Relaxed structures: Fe4Al13 with Pt on 1 of 8 Fe sites

The cell and atoms relaxed within their starting symmetry. The learned potential PET-MAD chose the sites of any additives.

The crystal (Al26Fe7Pt), relaxed in r2SCAN:
34
Lattice="8.1878 -0.0002 -0.0011 4.0937 7.6903 0.0417 2.0458 3.8188 7.6734" pbc="T T T"
Al 6.132 0.039 0.022
Al 6.151 7.685 0.083
Fe 4.089 1.574 0.179
Fe 8.192 1.58 0.185
Al 2.049 2.261 1.331
Al 6.138 2.316 1.28
Al 4.068 4.003 1.331
Al 8.216 4.038 1.306
Al 6.13 5.53 1.415
Al 10.247 5.578 1.439
Al 4.098 7.425 1.938
Al 8.186 7.428 2.02
Al 8.175 2.192 3.023
Al 4.105 2.135 3.058
Fe 2.044 3.791 3.14
Fe 6.141 3.788 3.147
Al 6.236 6.539 3.809
Al 10.136 6.546 3.825
Al 8.187 4.718 3.94
Al 4.092 4.75 3.942
Pt 12.282 7.722 4.519
Fe 8.187 7.754 4.594
Al 6.19 9.392 4.585
Al 10.185 9.392 4.594
Al 6.136 4.079 5.717
Al 10.237 4.077 5.718
Al 8.184 5.942 6.239
Al 4.093 5.93 6.339
Al 6.206 7.548 6.437
Al 10.165 7.545 6.43
Al 8.188 9.313 6.379
Al 12.278 9.309 6.448
Fe 6.136 9.951 7.521
Fe 10.238 9.961 7.533
